Relaxed point defects in CsZn4Ga5Se9Te3 (P1)

Each is one defect in a periodic cell, named by the atoms that it adds and removes. Nearby atoms may have rearranged, and its site needn't be the most stable one. Unless it was free, the lattice is the bulk crystal's, which may come from another functional.

Zn in place of one Se atom (Cs3Ga15Se26Te9Zn13, charge +2), loosely relaxed in r2SCAN+rVV10:
66
Lattice="-6.2436 3.6033 -7.6682 5.3731 -4.8875 -7.686 -8.8544 -12.0448 7.7651" pbc="T T T"
Ga -1.898 -4.431 -11.989
Zn 0.078 -1.465 -11.249
Zn -3.559 0.485 -10.189
Se -0.992 -3.21 -10.028
Se -4.409 -1.608 -9.394
Ga 0.857 -4.541 -9.109
Se -5.216 -8.088 -8.865
Se -0.006 -6.551 -8.196
Ga -3.509 -9.464 -7.964
Ga -6.307 -1.054 -8.008
Cs -3.488 -4.959 -7.704
Zn -7.012 -7.71 -7.24
Te 1.898 -3.059 -7.186
Te -6.943 -3.379 -7.014
Te -8.044 -10.101 -6.698
Te -1.825 -1.67 -6.586
Te -5.263 0.323 -5.991
Te -2.517 -8.162 -5.89
Ga -6.16 -11.237 -5.319
Se -6.119 -6.541 -5.289
Se 2.787 -6.506 -5.297
Ga 0.072 -2.896 -5.276
Ga -8.868 -2.887 -5.246
Se -6.972 -13.494 -4.979
Ga -9.768 -9.592 -4.847
Se -0.896 -5.009 -4.807
Se -9.803 -5.041 -4.723
Ga -3.592 -1.255 -4.672
Ga -0.786 -9.746 -4.637
Ga -4.523 -7.958 -4.233
Se -4.451 -3.406 -4.186
Se -1.715 -11.887 -4.124
Se -10.425 -11.776 -3.917
Zn 0.877 -6.268 -3.737
Zn -7.901 -6.119 -3.683
Se -5.385 -10.065 -3.37
Se -8.036 -1.618 -3.361
Se 0.9 -1.656 -3.343
Zn -2.584 -4.559 -3.074
Zn -11.463 -4.541 -3
Se -8.762 -8.513 -2.886
Se -2.608 0.052 -2.892
Se 0.131 -8.454 -2.827
Zn -3.439 -11.394 -2.486
Zn -6.1 -2.936 -2.466
Se -3.637 -6.733 -2.316
Se -12.492 -6.772 -2.187
Zn -8.939 -11.166 -1.758
Se -7.01 -5.105 -1.679
Se -4.677 -13.353 -1.644
Ga -1.834 -8.096 -1.458
Ga -10.624 -8.023 -1.392
Se -1.717 -3.218 -1.235
Ga -6.854 -12.653 -0.677
Se -11.126 -10.304 -0.635
Se -2.696 -10.128 -0.54
Cs -0.1 0.002 -0.138
Cs -6.04 -8.413 0.009
Zn -3.453 -2.872 0.468
Te -9.521 -6.935 0.708
Te -4.456 -5.229 1.113
Zn -9.934 -11.305 1.215
Te -5.369 -11.693 1.65
Se -8.676 -10.025 2.681
Ga -7.087 -11.613 3.566
Zn -10.696 -9.748 4.121

Zn in place of one Se atom (Cs3Ga15Se26Te9Zn13, charge -2), loosely relaxed in r2SCAN+rVV10:
66
Lattice="-6.2436 3.6033 -7.6682 5.3731 -4.8875 -7.686 -8.8544 -12.0448 7.7651" pbc="T T T"
Ga -2.03 -4.239 -11.657
Zn -3.462 0.654 -10.206
Zn -0.855 -2.905 -10.056
Se -4.395 -1.531 -9.486
Ga 0.592 -4.508 -9.07
Se -5.247 -8.108 -8.888
Se -0.033 -6.739 -8.228
Ga -3.528 -9.506 -8.014
Ga -6.209 -1.03 -7.959
Cs -3.393 -4.944 -7.858
Cs -6.213 3.505 -7.676
Zn -7.01 -7.784 -7.214
Te -6.917 -3.414 -7.071
Te 2.036 -3.375 -6.978
Te -1.805 -1.628 -6.685
Te -8.044 -10.108 -6.575
Te -2.532 -8.159 -5.954
Te -5.35 0.296 -5.858
Se 2.656 -6.604 -5.431
Se -6.14 -6.573 -5.272
Ga -8.871 -2.955 -5.288
Ga 0.067 -2.838 -5.342
Ga -6.179 -11.339 -5.248
Se -0.942 -4.961 -4.857
Se -9.858 -5.078 -4.789
Ga -0.792 -9.751 -4.706
Ga -9.784 -9.629 -4.673
Ga -3.522 -1.202 -4.692
Se -7.166 -13.385 -4.621
Ga -4.506 -7.994 -4.258
Se -1.738 -11.878 -4.166
Se -4.422 -3.391 -4.241
Se -10.601 -11.751 -4.097
Zn 0.877 -6.183 -3.829
Zn -8.039 -6.238 -3.696
Se -8.071 -1.719 -3.453
Se -5.321 -10.075 -3.367
Se 0.841 -1.601 -3.401
Zn -2.584 -4.531 -3.109
Zn -11.5 -4.566 -3.041
Se 0.122 -8.421 -2.916
Zn -8.833 -12.851 -2.783
Se -8.805 -8.424 -2.821
Se -2.648 -0.004 -2.803
Zn -6.131 -2.958 -2.552
Zn -3.446 -11.471 -2.471
Se -12.56 -6.724 -2.251
Se -3.614 -6.748 -2.35
Se -7.055 -5.145 -1.762
Se -4.406 -13.58 -1.665
Ga -1.814 -8.119 -1.496
Ga -10.746 -8.086 -1.41
Se -1.687 -3.277 -1.237
Se -7.811 -11.444 -1.064
Se -2.667 -10.155 -0.564
Se -11.603 -10.107 -0.47
Ga -6.295 -13.087 -0.237
Cs -6.133 -8.448 -0.048
Zn -3.502 -2.987 0.387
Zn -9.655 -11.292 0.527
Te -9.589 -6.936 0.668
Te -4.484 -5.341 1.055
Te -5.256 -11.656 1.759
Se -8.875 -10.109 2.53
Ga -7.218 -11.542 3.483
Zn -10.795 -9.849 4.093

Zn in place of one Se atom (Cs3Ga15Se26Te9Zn13, charge -4), loosely relaxed in r2SCAN+rVV10:
66
Lattice="-6.2436 3.6033 -7.6682 5.3731 -4.8875 -7.686 -8.8544 -12.0448 7.7651" pbc="T T T"
Ga -1.867 -4.135 -11.737
Zn -3.537 0.732 -10.197
Zn -0.974 -2.852 -9.913
Se -4.393 -1.51 -9.536
Ga 0.626 -4.478 -9.212
Se -5.199 -8.091 -8.926
Se -0.047 -6.684 -8.27
Ga -6.202 -1.105 -7.988
Cs -3.361 -4.937 -7.904
Cs -6.192 3.529 -7.595
Zn -6.956 -7.96 -7.197
Te -6.887 -3.469 -7.075
Te 2.022 -3.316 -7.033
Te -1.833 -1.596 -6.742
Te -7.914 -10.27 -6.473
Te -2.527 -8.174 -5.984
Te -5.286 0.223 -5.963
Se 2.694 -6.554 -5.481
Ga 0.064 -2.783 -5.401
Se -6.078 -6.624 -5.319
Ga -8.827 -2.917 -5.303
Ga -6.152 -12.067 -4.932
Se -0.917 -4.92 -4.893
Ga -9.727 -9.61 -4.781
Se -9.816 -5.036 -4.797
Ga -0.784 -9.741 -4.745
Ga -3.431 -1.208 -4.681
Se -4.372 -3.399 -4.285
Se -1.742 -11.855 -4.179
Ga -4.5 -8.077 -4.238
Se -7.808 -14.006 -4.056
Se -10.688 -11.662 -4.095
Zn 0.913 -6.154 -3.883
Zn -7.964 -6.23 -3.755
Zn -5.604 -14.814 -3.452
Se -7.998 -1.634 -3.517
Se 0.78 -1.549 -3.427
Se -5.336 -10.033 -3.266
Zn -11.492 -4.532 -3.066
Zn -2.556 -4.537 -3.117
Se 0.15 -8.401 -2.964
Se -8.801 -8.399 -2.912
Se -2.556 -0.17 -2.692
Zn -6.081 -2.904 -2.624
Zn -9.186 -12.672 -2.474
Zn -3.481 -11.398 -2.483
Se -3.533 -6.747 -2.379
Se -12.557 -6.683 -2.286
Se -6.949 -5.079 -1.869
Se -4.453 -13.529 -1.672
Ga -1.78 -8.158 -1.503
Ga -10.687 -8.009 -1.454
Se -1.667 -3.307 -1.23
Se -7.863 -11.334 -0.976
Se -2.57 -10.209 -0.552
Se -11.629 -10.007 -0.488
Ga -8.83 -4.644 -0.439
Ga -6.311 -13.009 -0.238
Cs -6.08 -8.4 -0.116
Zn -3.506 -2.921 0.347
Te -9.512 -6.889 0.545
Zn -9.735 -11.208 0.593
Te -4.439 -5.292 1.036
Te -5.282 -11.594 1.755
Se -9.018 -10.053 2.617
Ga -7.273 -11.476 3.463

Zn in place of one Se atom (Cs3Ga15Se26Te9Zn13, charge +1, atomic moments summing to 0.6 μB), relaxed in r2SCAN+rVV10:
66
Lattice="-6.2436 3.6033 -7.6682 5.3731 -4.8875 -7.686 -8.8544 -12.0448 7.7651" pbc="T T T"
Ga -1.872 -4.386 -12.003
Zn -3.499 0.472 -10.33
Se -1 -3.129 -10.098
Se -4.411 -1.583 -9.415
Ga 0.786 -4.471 -9.144
Se -5.208 -8.098 -8.853
Se -0.026 -6.527 -8.236
Ga -3.507 -9.494 -7.962
Ga -6.296 -1.039 -8.01
Cs -3.464 -4.937 -7.733
Zn -7.01 -7.73 -7.222
Te 1.868 -3.078 -7.182
Te -6.939 -3.375 -7.027
Te -8.048 -10.09 -6.663
Te -1.808 -1.659 -6.583
Te -5.241 0.351 -6.014
Te -2.509 -8.177 -5.895
Ga -6.186 -11.281 -5.312
Se -6.112 -6.532 -5.285
Se 2.749 -6.538 -5.329
Ga -8.859 -2.879 -5.251
Ga 0.068 -2.895 -5.261
Se -7.081 -13.477 -4.934
Ga -9.792 -9.69 -4.771
Se -0.901 -5.017 -4.802
Se -9.791 -5.03 -4.717
Ga -3.574 -1.222 -4.679
Ga -0.786 -9.764 -4.632
Se -10.716 -11.871 -4.341
Ga -4.524 -7.974 -4.244
Se -4.444 -3.383 -4.204
Se -1.71 -11.9 -4.095
Zn 0.88 -6.273 -3.734
Zn -7.924 -6.193 -3.68
Zn -5.402 -14.592 -3.564
Se -5.375 -10.075 -3.381
Se -8.025 -1.591 -3.387
Zn -8.837 -13.107 -3.306
Se 0.886 -1.651 -3.325
Zn -2.593 -4.56 -3.083
Zn -11.455 -4.57 -2.978
Se -8.709 -8.575 -2.856
Se -2.643 0.083 -2.88
Se 0.129 -8.462 -2.826
Zn -3.455 -11.41 -2.462
Zn -6.115 -2.936 -2.494
Se -3.641 -6.741 -2.325
Se -12.455 -6.797 -2.139
Se -7.017 -5.115 -1.7
Se -4.71 -13.344 -1.617
Zn -8.743 -11.269 -1.616
Ga -1.836 -8.097 -1.459
Ga -10.581 -8.088 -1.391
Se -1.736 -3.227 -1.238
Se -11.053 -10.39 -0.719
Se -2.685 -10.127 -0.532
Ga -6.798 -12.598 -0.448
Cs -0.105 0.027 -0.146
Cs -6.04 -8.448 0.028
Zn -3.497 -2.879 0.438
Te -9.527 -6.958 0.719
Zn -9.716 -11.34 1.099
Te -4.472 -5.252 1.1
Te -5.285 -11.674 1.766
Se -8.7 -10.026 2.731
Ga -7.085 -11.601 3.601

Zn in place of one Se atom (Cs3Ga15Se26Te9Zn13, charge -1, atomic moments summing to 0.6 μB), relaxed in r2SCAN+rVV10:
66
Lattice="-6.2436 3.6033 -7.6682 5.3731 -4.8875 -7.686 -8.8544 -12.0448 7.7651" pbc="T T T"
Ga -2.092 -4.273 -11.75
Zn -0.83 -3.017 -10.176
Zn -3.476 0.636 -10.169
Se -4.422 -1.54 -9.478
Ga 0.807 -4.385 -9.095
Se -5.267 -8.112 -8.874
Se -0.045 -6.555 -8.3
Ga -3.55 -9.5 -7.992
Ga -6.256 -1.035 -7.976
Cs -3.449 -4.944 -7.823
Cs -6.205 3.495 -7.708
Zn -7.028 -7.787 -7.202
Te -6.939 -3.406 -7.066
Te 2.065 -3.38 -6.93
Te -1.829 -1.641 -6.674
Te -8.053 -10.13 -6.562
Te -2.53 -8.148 -5.951
Te -5.37 0.288 -5.872
Se 2.616 -6.593 -5.444
Se -6.15 -6.57 -5.269
Ga -8.909 -2.913 -5.325
Ga 0.042 -2.833 -5.315
Ga -6.169 -11.328 -5.246
Se -0.961 -4.957 -4.852
Se -9.858 -5.047 -4.792
Se -7.116 -13.433 -4.659
Ga -0.8 -9.747 -4.707
Ga -3.559 -1.218 -4.692
Ga -9.742 -9.692 -4.612
Ga -4.515 -7.989 -4.259
Se -1.736 -11.878 -4.174
Se -4.453 -3.391 -4.226
Se -10.593 -11.838 -4.044
Zn 0.843 -6.193 -3.817
Zn -8.042 -6.22 -3.697
Se -8.134 -1.687 -3.459
Se -5.321 -10.081 -3.361
Se 0.854 -1.612 -3.385
Zn -2.609 -4.543 -3.102
Zn -11.499 -4.558 -3.04
Zn -8.696 -12.843 -2.854
Se 0.112 -8.428 -2.908
Se -8.792 -8.424 -2.792
Se -2.57 -0.01 -2.842
Zn -6.168 -2.902 -2.557
Zn -3.425 -11.458 -2.472
Se -3.628 -6.755 -2.346
Se -12.554 -6.727 -2.247
Se -7.079 -5.094 -1.76
Se -4.378 -13.58 -1.657
Ga -1.825 -8.125 -1.494
Ga -10.747 -8.089 -1.399
Se -1.719 -3.26 -1.246
Se -7.817 -11.542 -1.037
Se -2.677 -10.156 -0.552
Se -11.597 -10.115 -0.456
Ga -6.221 -13.096 -0.182
Cs -6.129 -8.48 -0.039
Zn -3.568 -2.93 0.344
Zn -9.676 -11.312 0.554
Te -9.591 -6.95 0.685
Te -4.525 -5.299 1.017
Te -5.203 -11.696 1.819
Se -8.822 -10.105 2.503
Ga -7.204 -11.553 3.497
Zn -10.714 -9.842 4.086

Zn in place of one Te atom (Cs3Ga15Se27Te8Zn13, charge +2), loosely relaxed in r2SCAN+rVV10:
66
Lattice="-6.2436 3.6033 -7.6682 5.3731 -4.8875 -7.686 -8.8544 -12.0448 7.7651" pbc="T T T"
Ga -1.87 -4.417 -11.969
Zn -3.497 0.597 -10.23
Se -0.988 -3.212 -10.025
Se -4.4 -1.554 -9.459
Ga 0.844 -4.554 -9.207
Se -5.217 -8.122 -9.018
Se -0.009 -6.586 -8.278
Ga -3.575 -9.504 -7.959
Ga -6.255 -1.037 -8.028
Cs -3.433 -4.882 -7.815
Zn -6.901 -7.356 -7.586
Te -6.94 -3.4 -7.053
Te 1.958 -3.42 -7.091
Te -1.83 -1.66 -6.684
Te -2.527 -8.102 -5.986
Te -5.267 0.305 -5.979
Ga 0.016 -2.879 -5.351
Se 2.764 -6.584 -5.317
Ga -8.88 -2.843 -5.313
Se -6.364 -6.896 -5.227
Ga -6.366 -11.311 -5.149
Zn -7.42 -9.068 -4.995
Se -9.878 -4.988 -4.856
Se -0.927 -5.013 -4.841
Ga -3.544 -1.284 -4.755
Se -7.143 -13.479 -4.75
Ga -0.79 -9.713 -4.712
Ga -9.791 -9.81 -4.532
Se -1.779 -11.841 -4.25
Se -10.618 -11.954 -4.159
Ga -4.39 -8.034 -4.213
Se -4.468 -3.44 -4.241
Zn 0.88 -6.212 -3.768
Zn -8.256 -6.13 -3.553
Se 0.869 -1.641 -3.456
Se -8.055 -1.635 -3.407
Se -5.313 -10.075 -3.286
Zn -11.576 -4.573 -3.146
Zn -2.579 -4.522 -3.115
Zn -8.796 -13.111 -2.961
Se 0.084 -8.427 -2.884
Se -2.593 0.011 -2.943
Se -8.901 -8.403 -2.709
Zn -3.385 -11.539 -2.481
Zn -6.125 -2.959 -2.534
Se -12.623 -6.709 -2.314
Se -3.689 -6.703 -2.333
Se -4.31 -13.649 -1.697
Se -7.093 -5.135 -1.71
Ga -1.86 -8.041 -1.505
Ga -10.929 -8.086 -1.339
Se -1.699 -3.232 -1.257
Se -7.877 -11.713 -1.191
Se -2.761 -10.11 -0.592
Se -11.618 -10.186 -0.505
Ga -6.202 -13.151 -0.298
Cs -6.259 -8.494 0.028
Zn -3.461 -2.884 0.41
Zn -9.658 -11.366 0.472
Te -9.839 -6.861 0.748
Te -4.491 -5.241 1.027
Te -5.098 -11.812 1.741
Se -8.757 -10.14 2.382
Ga -7.164 -11.608 3.417
Zn -10.625 -9.829 3.982
Cs -8.792 -12.072 7.663

Zn in place of one Te atom (Cs3Ga15Se27Te8Zn13, charge +4), relaxed in r2SCAN+rVV10:
66
Lattice="-6.2436 3.6033 -7.6682 5.3731 -4.8875 -7.686 -8.8544 -12.0448 7.7651" pbc="T T T"
Ga -1.902 -4.389 -12.002
Zn -3.562 0.598 -10.284
Se -1.044 -3.167 -10.056
Se -4.404 -1.51 -9.439
Ga 0.733 -4.541 -9.185
Se -5.329 -8.155 -8.873
Se -0.073 -6.577 -8.259
Ga -3.331 -9.059 -8.171
Ga -6.279 -0.977 -8.038
Cs -3.505 -4.844 -7.798
Zn -7.018 -7.7 -7.11
Te 1.944 -3.389 -7.131
Te -6.907 -3.315 -7.048
Te -1.854 -1.66 -6.701
Te -7.941 -10.136 -6.631
Te -5.253 0.348 -5.972
Te -2.578 -8.055 -5.93
Ga 0 -2.876 -5.377
Se -6.132 -6.467 -5.251
Se 2.737 -6.547 -5.337
Ga -8.857 -2.803 -5.327
Se -9.847 -4.957 -4.875
Se -0.921 -5.004 -4.86
Se -7.11 -13.456 -4.823
Ga -6.56 -11.188 -4.755
Ga -9.793 -9.746 -4.793
Ga -0.705 -9.494 -4.826
Ga -3.564 -1.258 -4.755
Se -4.433 -3.414 -4.261
Se -10.704 -11.854 -4.21
Ga -4.538 -7.859 -4.208
Se -1.621 -11.674 -3.959
Zn 0.884 -6.175 -3.752
Zn -8.071 -6.129 -3.774
Se 0.799 -1.636 -3.455
Se -8.058 -1.61 -3.408
Se -5.233 -9.989 -3.259
Zn -8.912 -13.107 -3.095
Zn -11.359 -4.637 -3.07
Zn -2.56 -4.51 -3.113
Se -8.796 -8.417 -2.956
Se 0.125 -8.421 -2.877
Se -2.662 -0.08 -2.837
Zn -6.076 -2.896 -2.582
Se -12.57 -6.747 -2.383
Se -3.616 -6.696 -2.309
Zn -3.364 -11.274 -2.231
Ga -10.891 -8.362 -1.926
Se -4.332 -13.574 -1.806
Se -7.048 -5.142 -1.777
Ga -1.807 -8.045 -1.456
Se -7.907 -11.658 -1.369
Se -1.711 -3.179 -1.276
Se -11.643 -10.062 -0.547
Se -2.665 -10.028 -0.365
Ga -6.331 -13.111 -0.345
Cs -0.008 -0.078 -0.119
Cs -6.269 -8.41 -0.037
Zn -9.784 -11.475 0.118
Zn -3.473 -2.834 0.384
Te -4.477 -5.229 0.974
Te -5.233 -11.707 1.629
Se -9.027 -10.397 2.371
Ga -7.18 -11.678 3.368
Zn -8.64 -8.409 3.501
Zn -10.95 -9.969 4.091

Zn in place of one Te atom (Cs3Ga15Se27Te8Zn13, charge -2), relaxed in r2SCAN+rVV10:
66
Lattice="-6.2436 3.6033 -7.6682 5.3731 -4.8875 -7.686 -8.8544 -12.0448 7.7651" pbc="T T T"
Ga -1.885 -4.423 -11.965
Zn -3.503 0.637 -10.268
Se -1.054 -3.208 -10.012
Se -4.445 -1.529 -9.468
Ga 0.801 -4.518 -9.185
Se -5.148 -8.163 -8.849
Se -0.014 -6.573 -8.272
Ga -6.275 -1.043 -7.999
Cs -3.516 -4.994 -7.727
Zn -6.924 -7.837 -7.212
Te 1.946 -3.377 -7.1
Te -6.935 -3.372 -7.006
Te -1.847 -1.657 -6.673
Te -7.915 -10.172 -6.526
Te -5.261 0.327 -5.966
Te -2.515 -8.113 -5.879
Se 2.74 -6.586 -5.311
Ga -8.898 -2.879 -5.264
Ga 0.021 -2.837 -5.323
Ga -5.918 -11.444 -5.154
Se -6.107 -6.584 -5.247
Se -9.833 -4.999 -4.751
Se -0.914 -4.984 -4.824
Ga -9.676 -9.716 -4.7
Ga -0.847 -9.706 -4.656
Ga -3.511 -1.243 -4.717
Se -7.215 -13.466 -4.645
Se -1.758 -11.853 -4.167
Se -10.674 -11.849 -4.187
Ga -4.515 -8.04 -4.195
Se -4.412 -3.388 -4.223
Zn 0.841 -6.261 -3.736
Zn -8.011 -6.247 -3.68
Se 0.847 -1.554 -3.478
Se -8.042 -1.628 -3.386
Se -5.388 -10.031 -3.164
Zn -2.586 -4.576 -3.071
Zn -8.885 -13.027 -2.981
Zn -11.513 -4.547 -2.977
Se -8.847 -8.442 -2.869
Se -2.61 0.037 -2.886
Se 0.138 -8.463 -2.83
Zn -3.442 -11.382 -2.455
Zn -6.111 -2.981 -2.535
Se -12.535 -6.753 -2.331
Se -3.607 -6.745 -2.289
Se -6.991 -5.094 -1.786
Se -4.36 -13.58 -1.716
Ga -1.822 -8.125 -1.439
Se -7.973 -11.686 -1.168
Ga -10.656 -8.05 -1.209
Se -1.709 -3.218 -1.235
Se -11.662 -10.201 -0.562
Se -2.608 -10.169 -0.5
Ga -6.237 -13.067 -0.313
Ga -8.859 -4.88 -0.19
Cs -14.974 -8.431 -0.014
Cs -6.367 -8.398 -0.025
Zn -3.49 -2.909 0.428
Zn -9.759 -11.311 0.477
Zn -9.91 -6.801 0.664
Te -4.51 -5.251 1.086
Te -5.217 -11.726 1.708
Se -8.88 -10.043 2.37
Ga -7.197 -11.463 3.404
Zn -10.736 -9.754 4.005

Zn in place of one Te atom (Cs3Ga15Se27Te8Zn13, charge -4), relaxed in r2SCAN+rVV10:
66
Lattice="-6.2436 3.6033 -7.6682 5.3731 -4.8875 -7.686 -8.8544 -12.0448 7.7651" pbc="T T T"
Ga -1.808 -4.27 -11.834
Se -2.627 -6.226 -10.869
Zn -3.485 0.65 -10.236
Se -0.882 -3.01 -9.958
Se -4.405 -1.527 -9.424
Se -5.293 -8.221 -9.056
Ga 0.883 -4.392 -9.044
Se 0.08 -6.496 -8.168
Ga -6.289 -1.106 -7.981
Cs -3.522 -4.858 -7.683
Zn -7.008 -7.852 -7.306
Te -7.019 -3.397 -7.049
Te 2.024 -3.108 -7.048
Te -1.818 -1.612 -6.59
Te -8.052 -10.106 -6.522
Te -2.542 -8.17 -6.037
Te -5.27 0.322 -5.951
Ga -6.153 -11.295 -5.321
Se -6.179 -6.59 -5.335
Se 2.799 -6.52 -5.299
Ga 0.095 -2.813 -5.276
Se -10.248 -5.814 -5.03
Se -7.151 -13.396 -4.756
Ga -0.759 -9.768 -4.797
Se -0.906 -4.962 -4.805
Ga -8.992 -3.272 -4.808
Ga -3.518 -1.2 -4.665
Ga -9.938 -9.553 -4.633
Se -1.675 -11.906 -4.253
Ga -4.521 -7.986 -4.329
Se -10.609 -11.856 -4.088
Se -4.467 -3.331 -4.133
Zn -8.205 -6.382 -3.798
Zn 0.903 -6.202 -3.746
Se -5.271 -10.084 -3.409
Se 0.824 -1.609 -3.359
Zn -11.55 -4.861 -3.16
Zn -2.591 -4.527 -3.072
Zn -8.738 -12.873 -2.958
Se 0.106 -8.441 -2.963
Se -2.61 0.1 -2.852
Se -8.707 -8.518 -2.684
Zn -3.353 -11.496 -2.563
Se -3.623 -6.759 -2.401
Zn -6.182 -2.789 -2.448
Se -12.641 -6.815 -2.121
Se -7.155 -5.05 -1.938
Se -4.364 -13.546 -1.759
Ga -1.794 -8.106 -1.505
Ga -10.734 -8.109 -1.434
Se -1.71 -3.24 -1.198
Se -7.89 -11.595 -1.133
Se -2.645 -10.173 -0.639
Se -11.609 -10.14 -0.49
Ga -8.947 -4.657 -0.399
Ga -5.906 -12.563 -0.065
Cs -6.135 -8.542 -0.064
Zn -9.645 -11.265 0.513
Zn -3.463 -2.963 0.519
Te -9.55 -6.972 0.659
Te -4.409 -5.326 1.065
Zn -5.09 -11.601 1.963
Se -8.878 -10.111 2.489
Ga -7.017 -11.577 3.329
Zn -10.72 -9.718 3.993
Cs -8.848 -12.048 7.709

Zn in place of one Te atom (Cs3Ga15Se27Te8Zn13, charge +1, atomic moments summing to 0.6 μB), relaxed in r2SCAN+rVV10:
66
Lattice="-6.2436 3.6033 -7.6682 5.3731 -4.8875 -7.686 -8.8544 -12.0448 7.7651" pbc="T T T"
Ga -1.867 -4.398 -11.973
Zn -3.481 0.63 -10.24
Se -0.993 -3.159 -10.055
Se -4.406 -1.533 -9.455
Ga 0.806 -4.521 -9.194
Se -5.154 -8.168 -9.011
Se -0.024 -6.574 -8.273
Ga -6.255 -1.037 -8.01
Cs -3.416 -4.881 -7.793
Zn -6.825 -7.354 -7.603
Te 1.935 -3.398 -7.084
Te -6.936 -3.407 -7.046
Te -1.844 -1.653 -6.657
Te -2.543 -8.135 -5.955
Te -5.257 0.32 -5.973
Zn -7.497 -9.219 -5.474
Ga -6.237 -11.273 -5.255
Se 2.754 -6.574 -5.319
Ga -8.875 -2.852 -5.294
Ga 0.013 -2.866 -5.326
Se -6.386 -7.005 -5.224
Se -7.114 -13.427 -4.758
Se -9.849 -5.001 -4.837
Se -0.929 -5.009 -4.828
Ga -9.741 -9.707 -4.672
Ga -0.801 -9.733 -4.695
Ga -3.545 -1.268 -4.721
Se -1.746 -11.873 -4.214
Se -10.642 -11.849 -4.185
Ga -4.433 -8.115 -4.181
Se -4.462 -3.431 -4.23
Zn 0.879 -6.213 -3.755
Zn -8.244 -6.213 -3.549
Se -8.047 -1.616 -3.404
Se 0.833 -1.635 -3.418
Se -5.288 -10.15 -3.246
Zn -11.553 -4.619 -3.122
Zn -2.583 -4.533 -3.099
Zn -8.811 -13.018 -3.037
Se 0.094 -8.436 -2.874
Se -2.619 0.028 -2.904
Se -8.921 -8.426 -2.714
Zn -3.385 -11.538 -2.469
Zn -6.127 -2.956 -2.53
Se -12.625 -6.714 -2.257
Se -3.675 -6.725 -2.341
Se -7.053 -5.133 -1.747
Se -4.344 -13.634 -1.646
Ga -1.86 -8.064 -1.497
Ga -10.868 -8.093 -1.352
Se -7.94 -11.688 -1.188
Se -1.712 -3.237 -1.237
Se -2.707 -10.141 -0.561
Se -11.648 -10.167 -0.492
Ga -6.258 -13.101 -0.282
Ga -8.89 -4.68 -0.265
Cs -6.217 -8.509 -0.025
Cs -15.029 -8.419 0.062
Zn -3.482 -2.885 0.424
Zn -9.697 -11.336 0.494
Te -9.675 -6.96 0.717
Te -4.497 -5.252 1.045
Te -5.235 -11.741 1.755
Se -8.818 -10.131 2.436
Ga -7.219 -11.587 3.464
Zn -10.681 -9.791 4.023

Zn in place of one Te atom (Cs3Ga15Se27Te8Zn13, charge +3, atomic moments summing to 0.6 μB), loosely relaxed in r2SCAN+rVV10:
66
Lattice="-6.2436 3.6033 -7.6682 5.3731 -4.8875 -7.686 -8.8544 -12.0448 7.7651" pbc="T T T"
Ga -1.884 -4.379 -11.993
Zn -3.533 0.61 -10.216
Se -1.038 -3.161 -10.041
Se -4.396 -1.526 -9.441
Ga 0.754 -4.53 -9.188
Se -5.335 -8.114 -8.901
Se -0.064 -6.566 -8.262
Ga -3.357 -9.056 -8.194
Ga -6.264 -0.983 -8.038
Cs -3.507 -4.843 -7.809
Zn -7.025 -7.702 -7.128
Te 1.935 -3.391 -7.114
Te -6.918 -3.313 -7.046
Te -7.915 -10.153 -6.651
Te -1.857 -1.674 -6.684
Te -2.598 -8.046 -5.951
Te -5.253 0.349 -5.974
Ga -0.005 -2.89 -5.356
Se -6.13 -6.459 -5.272
Se 2.746 -6.545 -5.333
Ga -8.862 -2.801 -5.326
Se -9.841 -4.95 -4.88
Se -7.124 -13.438 -4.794
Ga -6.538 -11.181 -4.764
Ga -9.742 -9.706 -4.771
Ga -0.708 -9.463 -4.83
Se -0.934 -5.019 -4.85
Ga -3.557 -1.247 -4.743
Se -4.433 -3.405 -4.251
Se -10.691 -11.822 -4.192
Ga -4.555 -7.866 -4.209
Se -1.676 -11.634 -4.1
Zn -8.078 -6.166 -3.779
Zn 0.886 -6.168 -3.752
Se 0.802 -1.654 -3.446
Se -8.054 -1.598 -3.412
Se -5.265 -9.97 -3.227
Zn -8.912 -13.082 -3.077
Zn -11.409 -4.519 -3.137
Zn -2.571 -4.52 -3.103
Se -8.735 -8.409 -2.941
Se 0.126 -8.399 -2.881
Se -2.646 -0.032 -2.854
Zn -6.081 -2.894 -2.575
Zn -3.375 -11.311 -2.327
Ga -11.059 -8.617 -2.275
Se -3.625 -6.701 -2.307
Se -7.058 -5.124 -1.788
Se -4.373 -13.562 -1.724
Ga -1.812 -8.051 -1.46
Se -7.941 -11.654 -1.321
Se -1.701 -3.181 -1.275
Se -11.673 -10.067 -0.485
Se -2.667 -10.061 -0.434
Ga -6.358 -13.093 -0.303
Cs 0.01 -0.06 -0.12
Cs -6.36 -8.397 0.008
Zn -9.823 -11.457 0.16
Zn -3.463 -2.825 0.382
Te -4.471 -5.209 0.972
Te -5.229 -11.698 1.635
Se -9.025 -10.358 2.351
Ga -7.208 -11.698 3.335
Zn -8.168 -8.825 3.924
Zn -10.886 -9.896 4.082
Se -6.446 -10.234 5.194
